Relaxed structures: R-3m NaN3(01-12) on F-43m GaAs(100)

5 cells of NaN3(01-12) on 6 of GaAs(100), with [01-1-1] along [001]; the film is strained by +3.1% and −4.5% in the plane and +0.0% along its normal. The learned potential PET-MAD placed the film on the substrate, for up to three pairs of terminations. DFT then relaxed up to 6 Å on each side of the interface, with the rest of the substrate held and the rest of the film rigid, and the same atoms of each slab alone.

The interface (48 As, 48 Ga, 105 N and 35 Na atoms), relaxed in r2SCAN+rVV10:
236
Lattice="3.9949 3.9949 0 -11.9848 11.9848 0 0 0 53.76" pbc="T T F"
Ga 0.001 -0.001 6.567
Ga -3.994 3.994 6.567
Ga -7.989 7.989 6.567
As -0.006 2.286 6.662
As -0.003 5.702 6.662
As -4.001 6.281 6.662
As -3.998 9.697 6.662
As -7.996 10.276 6.662
As -7.993 13.692 6.662
Ga 1.994 1.995 8.169
Ga -2.001 5.99 8.169
Ga 1.993 5.991 8.169
Ga -5.996 9.985 8.169
Ga -2.002 9.986 8.169
Ga -5.997 13.981 8.169
As -2 3.992 9.617
As 1.999 3.991 9.616
As -5.995 7.987 9.617
As -1.996 7.986 9.616
As -9.99 11.982 9.617
As -5.991 11.981 9.616
Ga 0 0 11.025
Ga -3.995 3.995 11.025
Ga 0 3.995 11.025
Ga -7.99 7.99 11.025
Ga -3.995 7.99 11.025
Ga -7.99 11.985 11.025
As 0 1.998 12.437
As -3.995 5.992 12.437
As 0 5.992 12.437
As -7.99 9.987 12.437
As -3.995 9.987 12.437
As -7.99 13.982 12.437
Ga -1.997 1.998 13.849
Ga 1.997 1.997 13.849
Ga -5.992 5.992 13.849
Ga -1.997 5.992 13.849
Ga -9.987 9.987 13.849
Ga -5.992 9.987 13.849
As -1.997 3.995 15.262
As 1.997 3.995 15.262
As -5.992 7.99 15.262
As -1.997 7.99 15.262
As -9.987 11.985 15.262
As -5.992 11.985 15.262
Ga 0 0 16.674
Ga -3.995 3.995 16.674
Ga 0 3.995 16.674
Ga -7.99 7.99 16.674
Ga -3.995 7.99 16.674
Ga -7.99 11.985 16.674
As 0 1.998 18.087
As -3.995 5.992 18.087
As 0 5.992 18.087
As -7.99 9.987 18.087
As -3.995 9.987 18.087
As -7.99 13.982 18.087
Ga -1.997 1.998 19.499
Ga 1.998 1.998 19.499
Ga -5.992 5.992 19.499
Ga -1.997 5.992 19.499
Ga -9.987 9.987 19.499
Ga -5.992 9.987 19.499
As -1.997 3.995 20.911
As 1.997 3.995 20.911
As -5.992 7.99 20.911
As -1.997 7.99 20.911
As -9.987 11.985 20.911
As -5.992 11.985 20.911
Ga 0.001 0.012 22.339
Ga -3.993 3.993 22.336
Ga -0.001 3.995 22.332
Ga -7.989 7.996 22.318
Ga -3.997 7.977 22.308
Ga -7.988 12.01 22.312
As -3.992 6.003 23.739
As -0.022 5.988 23.749
As -7.983 10.014 23.7
As -3.998 9.973 23.697
As -7.994 13.987 23.75
As 0.023 2.007 23.763
Ga 1.991 5.985 25.146
Ga -9.964 10.002 25.129
Ga -5.987 9.999 25.117
Ga -2.016 9.973 25.123
Ga -2.017 6.031 25.204
Ga -9.965 13.985 25.225
As -2.284 3.981 26.636
As -6.296 7.975 26.576
As -5.629 12.012 26.581
As 2.28 4.038 26.691
As -1.752 8.05 26.696
As -10.186 11.942 26.703
Ga -0.009 3.981 27.105
Ga -4.041 8.125 27.105
Ga -7.886 11.88 27.076
N -0.092 3.816 29.327
N -4.506 8.65 29.257
N -7.513 11.154 29.257
Na -7.31 8.693 29.43
Na -0.17 1.356 29.692
Na -2.541 3.865 29.723
N -3.849 9.516 29.721
N 0.653 4.603 29.805
N -2.425 6.221 29.805
Na -9.84 11.062 29.803
N -6.663 11.817 29.75
Na -4.787 6.261 29.865
N -9.814 13.453 29.872
N -1.656 7.067 30.023
N -8.975 14.238 30.047
N 1.393 5.398 30.215
N -0.88 7.927 30.235
N -3.205 10.383 30.153
N -5.813 12.489 30.17
N -8.124 15.034 30.226
N -7.019 9.018 32.001
N -2.225 4.093 32.245
N 0.073 1.745 32.251
N -4.652 6.606 32.314
N -9.441 11.282 32.274
N -6.241 9.729 32.516
Na -3.038 10.576 32.63
Na -5.445 12.889 32.617
Na -7.87 15.296 32.645
N 0.88 2.491 32.65
N -1.468 4.888 32.65
Na 1.703 5.686 32.663
N -3.843 7.375 32.673
Na -0.629 8.138 32.652
N -8.655 12.06 32.658
N 1.695 3.24 33.049
N -3.035 8.145 33.034
N -5.459 10.44 33.03
N -7.865 12.84 33.043
N -0.709 5.689 33.055
N -2.03 2.138 35.018
N -4.427 4.535 35.018
N -6.824 6.932 35.018
N -9.221 9.329 35.018
N -11.618 11.726 35.018
N -1.109 2.677 35.514
Na 2.086 3.477 35.512
N -3.506 5.074 35.514
Na -0.311 5.874 35.512
N -5.903 7.471 35.514
Na -2.708 8.271 35.512
N -8.3 9.868 35.514
Na -5.105 10.668 35.512
N -10.697 12.265 35.514
Na -7.502 13.065 35.512
N -0.188 3.215 36.011
N -2.585 5.612 36.011
N -4.982 8.009 36.011
N -7.379 10.405 36.011
N -9.776 12.803 36.011
N 2.325 4.096 37.871
N -0.072 6.493 37.871
N -2.469 8.89 37.871
N -4.866 11.287 37.871
N -7.263 13.684 37.871
Na 0.049 3.837 38.365
N 3.246 4.635 38.367
Na -2.348 6.234 38.365
N 0.849 7.032 38.367
Na -4.745 8.632 38.365
N -1.548 9.429 38.367
Na -7.142 11.028 38.365
N -3.945 11.826 38.367
Na -9.539 13.425 38.365
N -6.342 14.223 38.367
N 0.172 1.178 38.864
N -2.225 3.575 38.864
N -4.621 5.972 38.864
N -7.018 8.369 38.864
N -9.415 10.766 38.864
N 0.288 4.457 40.724
N -2.109 6.854 40.724
N -4.506 9.251 40.724
N -6.903 11.648 40.724
N -9.3 14.044 40.724
Na 0.409 1.801 41.218
Na -1.988 4.198 41.218
N 1.209 4.995 41.22
Na -4.385 6.595 41.218
N -1.188 7.392 41.22
Na -6.781 8.992 41.218
N -3.585 9.789 41.22
Na -9.178 11.389 41.218
N -5.981 12.186 41.22
N -8.378 14.583 41.22
N 2.131 5.533 41.717
N -0.266 7.93 41.717
N -2.663 10.327 41.717
N -5.06 12.724 41.717
N -7.457 15.121 41.717
N 0.8 1.958 43.691
N -1.597 4.356 43.691
N -3.994 6.752 43.691
N -6.391 9.149 43.691
N -8.788 11.546 43.691
Na -1.579 1.918 44.126
N 1.612 2.721 44.058
Na -3.976 4.315 44.126
N -0.785 5.118 44.058
Na -6.373 6.712 44.126
N -3.182 7.515 44.058
Na -8.77 9.109 44.126
N -5.579 9.912 44.058
Na -11.167 11.506 44.126
N -7.976 12.309 44.058
N 2.422 3.481 44.419
N 0.026 5.878 44.419
N -2.371 8.275 44.419
N -4.768 10.672 44.419
N -7.165 13.069 44.419
N -1.374 2.096 46.673
N -3.771 4.493 46.673
N -6.168 6.89 46.673
N -8.565 9.287 46.673
N -10.962 11.684 46.673
N -0.555 2.906 46.918
Na 2.627 3.689 46.875
N -2.952 5.303 46.918
Na 0.23 6.086 46.875
N -5.349 7.7 46.918
Na -2.167 8.483 46.875
N -7.746 10.097 46.918
Na -4.564 10.88 46.875
N -10.143 12.493 46.918
Na -6.961 13.277 46.875
N 0.256 3.707 47.157
N -2.141 6.104 47.157
N -4.538 8.501 47.157
N -6.935 10.898 47.157
N -9.332 13.295 47.157

The strained slab of R-3m NaN3(01-12) alone (105 N and 35 Na atoms), relaxed in r2SCAN+rVV10:
140
Lattice="3.9949 3.9949 0 -11.9848 11.9848 0 0 0 30.72" pbc="T T F"
N -0.09 3.957 6.596
N -2.486 6.355 6.599
N -4.884 8.752 6.596
N -7.282 11.148 6.59
N -9.678 13.544 6.599
N 0.72 4.765 6.825
N -1.677 7.163 6.826
N -4.074 9.56 6.824
N -6.472 11.955 6.822
N -8.869 14.353 6.826
Na -0.066 1.583 6.873
Na -2.462 3.981 6.873
Na -4.859 6.378 6.873
Na -7.257 8.774 6.871
Na -9.654 11.17 6.872
N 1.537 5.581 7.058
N -0.859 7.979 7.057
N -3.256 10.375 7.057
N -5.655 12.77 7.058
N -8.051 15.169 7.057
N 0.127 1.782 9.304
N -2.27 4.179 9.304
N -4.667 6.577 9.304
N -7.064 8.974 9.302
N -9.461 11.369 9.303
Na 1.73 5.752 9.613
Na -0.667 8.149 9.613
Na -3.064 10.546 9.612
Na -5.461 12.942 9.612
Na -7.858 15.339 9.613
N 0.93 2.552 9.664
N -1.466 4.95 9.664
N -3.863 7.347 9.664
N -6.26 9.743 9.663
N -8.657 12.14 9.663
N 1.737 3.326 10.024
N -0.659 5.723 10.024
N -3.056 8.12 10.024
N -5.453 10.516 10.025
N -7.851 12.913 10.024
N -1.998 2.151 12.012
N -4.395 4.548 12.012
N -6.792 6.944 12.012
N -9.189 9.341 12.012
N -11.586 11.738 12.012
N -1.077 2.689 12.508
Na 2.118 3.49 12.506
N -3.474 5.086 12.508
Na -0.279 5.886 12.506
N -5.871 7.483 12.508
Na -2.676 8.284 12.506
N -8.268 9.88 12.508
Na -5.073 10.681 12.506
N -10.664 12.277 12.508
Na -7.47 13.077 12.506
N -0.155 3.227 13.005
N -2.552 5.624 13.005
N -4.949 8.021 13.005
N -7.346 10.418 13.005
N -9.743 12.815 13.005
N 2.357 4.109 14.865
N -0.04 6.506 14.865
N -2.437 8.903 14.865
N -4.834 11.3 14.865
N -7.231 13.697 14.865
Na 0.082 3.85 15.359
N 3.278 4.647 15.361
Na -2.315 6.247 15.359
N 0.882 7.044 15.361
Na -4.712 8.644 15.359
N -1.515 9.441 15.361
Na -7.109 11.041 15.359
N -3.912 11.838 15.361
Na -9.506 13.438 15.359
N -6.309 14.235 15.361
N 0.205 1.19 15.858
N -2.192 3.587 15.858
N -4.589 5.984 15.858
N -6.986 8.381 15.858
N -9.383 10.778 15.858
N 0.32 4.469 17.718
N -2.077 6.866 17.718
N -4.474 9.263 17.718
N -6.871 11.66 17.718
N -9.268 14.057 17.718
Na 0.442 1.813 18.212
Na -1.955 4.21 18.212
N 1.242 5.008 18.214
Na -4.352 6.607 18.212
N -1.155 7.404 18.214
Na -6.749 9.004 18.212
N -3.552 9.802 18.214
Na -9.146 11.401 18.212
N -5.949 12.198 18.214
N -8.346 14.595 18.214
N 2.163 5.545 18.711
N -0.234 7.942 18.711
N -2.631 10.339 18.711
N -5.028 12.736 18.711
N -7.425 15.133 18.711
N 0.832 1.971 20.685
N -1.565 4.368 20.685
N -3.962 6.765 20.685
N -6.358 9.162 20.685
N -8.755 11.559 20.685
Na -1.547 1.93 21.12
N 1.644 2.733 21.052
Na -3.944 4.327 21.12
N -0.753 5.13 21.052
Na -6.341 6.724 21.12
N -3.15 7.527 21.052
Na -8.738 9.121 21.12
N -5.546 9.924 21.052
Na -11.135 11.518 21.12
N -7.943 12.321 21.052
N 2.455 3.493 21.413
N 0.058 5.89 21.413
N -2.339 8.287 21.413
N -4.736 10.684 21.413
N -7.133 13.081 21.413
N -1.342 2.108 23.667
N -3.739 4.505 23.667
N -6.136 6.902 23.667
N -8.533 9.299 23.667
N -10.93 11.696 23.667
N -0.523 2.918 23.912
Na 2.659 3.701 23.869
N -2.92 5.315 23.912
Na 0.262 6.098 23.869
N -5.317 7.712 23.912
Na -2.135 8.495 23.869
N -7.714 10.109 23.912
Na -4.531 10.892 23.869
N -10.111 12.506 23.912
Na -6.928 13.289 23.869
N 0.288 3.719 24.151
N -2.109 6.116 24.151
N -4.506 8.513 24.151
N -6.903 10.91 24.151
N -9.3 13.307 24.151

The interface (48 As, 48 Ga, 105 N and 35 Na atoms), relaxed in r2SCAN+rVV10:
236
Lattice="3.9949 3.9949 0 -11.9848 11.9848 0 0 0 57.6" pbc="T T F"
As 0.002 5.972 7.154
As -3.992 9.967 7.154
As -7.987 13.962 7.154
Ga -1.498 5.989 8.939
Ga 1.494 5.989 8.946
Ga -5.493 9.984 8.939
Ga -2.501 9.984 8.946
Ga -9.488 13.979 8.939
Ga -6.496 13.979 8.946
As -1.998 3.994 10.265
As 1.998 3.991 10.267
As -5.993 7.989 10.265
As -1.997 7.986 10.267
As -9.988 11.984 10.265
As -5.991 11.981 10.267
Ga 0 0.022 11.699
Ga -3.995 4.017 11.699
Ga -0.001 3.974 11.698
Ga -7.99 8.011 11.699
Ga -3.996 7.969 11.698
Ga -7.991 11.964 11.698
As 0 1.998 13.113
As -3.995 5.992 13.113
As 0 5.992 13.113
As -7.99 9.987 13.113
As -3.995 9.987 13.113
As -7.99 13.982 13.113
Ga -1.997 1.998 14.526
Ga 1.997 1.997 14.526
Ga -5.992 5.992 14.526
Ga -1.997 5.992 14.526
Ga -9.987 9.987 14.526
Ga -5.992 9.987 14.526
As -1.997 3.995 15.938
As 1.997 3.995 15.938
As -5.992 7.99 15.938
As -1.997 7.99 15.938
As -9.987 11.985 15.938
As -5.992 11.985 15.938
Ga 0 0 17.351
Ga -3.995 3.995 17.351
Ga 0 3.995 17.351
Ga -7.99 7.99 17.351
Ga -3.995 7.99 17.351
Ga -7.99 11.985 17.351
As 0 1.998 18.763
As -3.995 5.992 18.763
As 0 5.992 18.763
As -7.99 9.987 18.763
As -3.995 9.987 18.763
As -7.99 13.982 18.763
Ga -1.997 1.998 20.175
Ga 1.998 1.998 20.175
Ga -5.992 5.992 20.175
Ga -1.997 5.992 20.175
Ga -9.987 9.987 20.175
Ga -5.992 9.987 20.175
As -1.997 3.995 21.588
As 1.997 3.995 21.588
As -5.992 7.99 21.588
As -1.997 7.99 21.588
As -9.987 11.985 21.588
As -5.992 11.985 21.588
Ga 0 0 23
Ga -3.995 3.995 23
Ga 0 3.995 23
Ga -7.99 7.99 23
Ga -3.995 7.99 23
Ga -7.99 11.985 23
As -0.027 1.997 24.43
As -4.021 5.992 24.426
As 0.023 5.993 24.404
As -8.01 9.991 24.424
As -3.97 9.988 24.406
As -7.968 13.982 24.403
Ga -1.983 5.995 25.776
Ga -5.973 9.992 25.781
Ga -9.971 13.979 25.78
Ga 1.969 5.997 25.893
Ga -2.021 9.985 25.892
Ga -6.015 13.99 25.877
As 2.051 3.933 27.265
As -1.944 4.064 27.27
As -1.94 7.926 27.272
As -5.936 8.049 27.264
As -5.931 11.944 27.26
As -9.93 12.041 27.274
Ga 0.057 0.494 28.604
Ga 0.062 3.504 28.604
Ga -3.935 4.482 28.618
Ga -3.935 7.511 28.608
Ga -7.925 8.507 28.596
Ga -7.912 11.474 28.59
As -0.613 2.001 30.249
As -4.647 6.001 30.233
As -8.389 9.997 30.321
N -3.783 9.79 32.637
N -8.524 14.577 32.71
N 1.031 5.003 32.89
N -1.337 7.404 32.856
Na -6.168 9.786 33.025
N -2.983 10.579 32.957
N -6.16 12.173 32.984
N -7.738 15.381 33.024
Na 1.063 2.612 33.053
N 1.825 5.818 33.146
Na -3.737 7.419 33.077
N -0.541 8.205 33.149
Na -1.347 5.034 33.162
Na -8.542 12.213 33.157
N -5.367 12.99 33.233
N -6.168 7.379 33.275
N -10.942 12.2 33.34
N -1.361 2.645 33.388
N -3.735 5.025 33.433
N -8.556 9.823 33.465
N 1.293 2.835 35.517
N -3.53 7.656 35.523
N -5.893 10.009 35.512
N -1.112 5.25 35.596
N -8.319 12.444 35.587
Na -5.957 7.623 35.849
Na -1.132 2.85 35.892
N 2.049 3.637 35.91
Na -3.539 5.257 35.906
N -2.756 8.441 35.917
Na -8.32 10.04 35.915
N -5.142 10.815 35.908
Na -10.743 12.43 35.874
N -0.338 6.051 35.955
N -7.542 13.24 35.952
N 2.807 4.443 36.304
N 0.438 6.855 36.316
N -1.98 9.229 36.312
N -4.39 11.625 36.303
N -6.762 14.037 36.317
N -0.745 3.087 38.282
N -3.142 5.484 38.282
N -5.539 7.881 38.282
N -7.936 10.278 38.282
N -10.333 12.675 38.282
N -0.206 4.008 38.778
Na 2.991 4.806 38.776
N -2.603 6.405 38.778
Na 0.594 7.203 38.776
N -5 8.802 38.778
Na -1.803 9.6 38.776
N -7.397 11.199 38.778
Na -4.2 11.997 38.776
N -9.794 13.596 38.778
Na -6.597 14.394 38.776
N 0.332 4.929 39.275
N -2.065 7.326 39.275
N -4.462 9.723 39.275
N -6.859 12.12 39.275
N -9.256 14.517 39.275
N -0.385 1.05 41.135
N -2.782 3.447 41.135
N -5.179 5.844 41.135
N -7.576 8.241 41.135
N -9.973 10.638 41.135
N 0.154 1.971 41.631
N -2.243 4.368 41.631
Na 0.954 5.166 41.629
N -4.64 6.765 41.631
Na -1.443 7.563 41.629
N -7.037 9.162 41.631
Na -3.84 9.96 41.629
N -9.434 11.559 41.631
Na -6.236 12.357 41.629
Na -8.633 14.754 41.629
N 0.692 2.893 42.128
N -1.705 5.289 42.128
N -4.102 7.686 42.128
N -6.499 10.083 42.128
N -8.896 12.48 42.128
N 1.574 5.405 43.988
N -0.823 7.802 43.988
N -3.22 10.199 43.988
N -5.617 12.596 43.988
N -8.014 14.993 43.988
N -1.883 2.332 44.484
Na 1.315 3.13 44.482
N -4.28 4.728 44.484
Na -1.082 5.526 44.482
N -6.677 7.125 44.484
Na -3.479 7.923 44.482
N -9.074 9.522 44.484
Na -5.876 10.32 44.482
N -11.471 11.919 44.484
Na -8.273 12.717 44.482
N -1.345 3.253 44.981
N -3.742 5.65 44.981
N -6.139 8.047 44.981
N -8.536 10.444 44.981
N -10.933 12.841 44.981
N 1.472 3.52 46.955
N -0.925 5.917 46.955
N -3.322 8.314 46.955
N -5.719 10.711 46.955
N -8.116 13.108 46.955
N 2.235 4.332 47.322
N -0.162 6.729 47.322
N -2.559 9.126 47.322
N -4.956 11.523 47.322
N -7.353 13.92 47.322
Na -0.965 3.538 47.39
Na -3.362 5.935 47.39
Na -5.759 8.332 47.39
Na -8.156 10.729 47.39
Na -10.553 13.126 47.39
N -1 1.148 47.683
N -3.397 3.545 47.683
N -5.794 5.942 47.683
N -8.191 8.338 47.683
N -10.588 10.736 47.683
N -0.787 3.743 49.937
N -3.184 6.14 49.937
N -5.581 8.537 49.937
N -7.978 10.934 49.937
N -10.375 13.331 49.937
Na -0.792 1.352 50.139
Na -3.189 3.749 50.139
Na -5.586 6.146 50.139
Na -7.983 8.543 50.139
Na -10.38 10.94 50.139
N 0.022 4.561 50.182
N -2.375 6.958 50.182
N -4.771 9.355 50.182
N -7.168 11.752 50.182
N -9.565 14.149 50.182
N 0.824 5.372 50.421
N -1.573 7.769 50.421
N -3.97 10.166 50.421
N -6.367 12.563 50.421
N -8.764 14.96 50.421
